Relaxed structures from a DFT study of gaseous ZnCl(OtBu); name: (tert-butoxo)chlorozinc

They can include metastable forms and fragments. An ion may have rearranged or come apart. Learned potentials proposed many of the starting structures.

The neutral form of ZnCl(OtBu) (4 C, 1 Cl, 9 H, 1 O and 1 Zn atoms, singlet), relaxed in ωB97X-D3(BJ):
16
pbc="F F F"
Zn -2.077 1.397 0.766
Cl -4.052 1.559 1.422
C 0.276 -0.744 1.189
C 0.249 0.122 -0.075
C -0.498 -0.602 -1.201
C 1.673 0.468 -0.516
O -0.398 1.363 0.207
H -0.752 -0.995 1.51
H 0.81 -1.693 1.023
H 0.771 -0.202 2.009
H -0.001 -1.545 -1.481
H -1.528 -0.853 -0.885
H -0.558 0.042 -2.091
H 1.645 1.113 -1.407
H 2.193 1.012 0.286
H 2.248 -0.441 -0.756

The cation of ZnCl(OtBu) (4 C, 1 Cl, 9 H, 1 O and 1 Zn atoms, charge +1, doublet), relaxed in ωB97X-D3(BJ):
16
pbc="F F F"
Zn -2.079 1.436 0.937
Cl -3.768 1.624 2.079
C 0.101 -0.686 1.168
C 0.25 0.138 -0.105
C -0.409 -0.684 -1.361
C 1.684 0.495 -0.498
O -0.549 1.243 -0.132
H -0.953 -0.961 1.358
H 0.673 -1.622 1.1
H 0.493 -0.115 2.025
H 0.226 -1.581 -1.414
H -1.448 -0.955 -1.133
H -0.336 -0.083 -2.274
H 1.706 1.089 -1.423
H 2.136 1.085 0.314
H 2.272 -0.423 -0.639

The anion of ZnCl(OtBu) (4 C, 1 Cl, 9 H, 1 O and 1 Zn atoms, charge -1, doublet), relaxed in ωB97X-D3(BJ):
16
pbc="F F F"
Zn -1.869 1.936 1.087
Cl -3.504 0.305 1.234
C 0.154 -0.818 1.113
C 0.244 0.212 -0.028
C -0.629 -0.254 -1.209
C 1.707 0.326 -0.494
O -0.157 1.479 0.415
H -0.89 -0.913 1.451
H 0.512 -1.815 0.799
H 0.766 -0.477 1.965
H -0.297 -1.231 -1.606
H -1.678 -0.346 -0.887
H -0.577 0.491 -2.02
H 1.781 1.072 -1.302
H 2.336 0.672 0.344
H 2.103 -0.638 -0.861
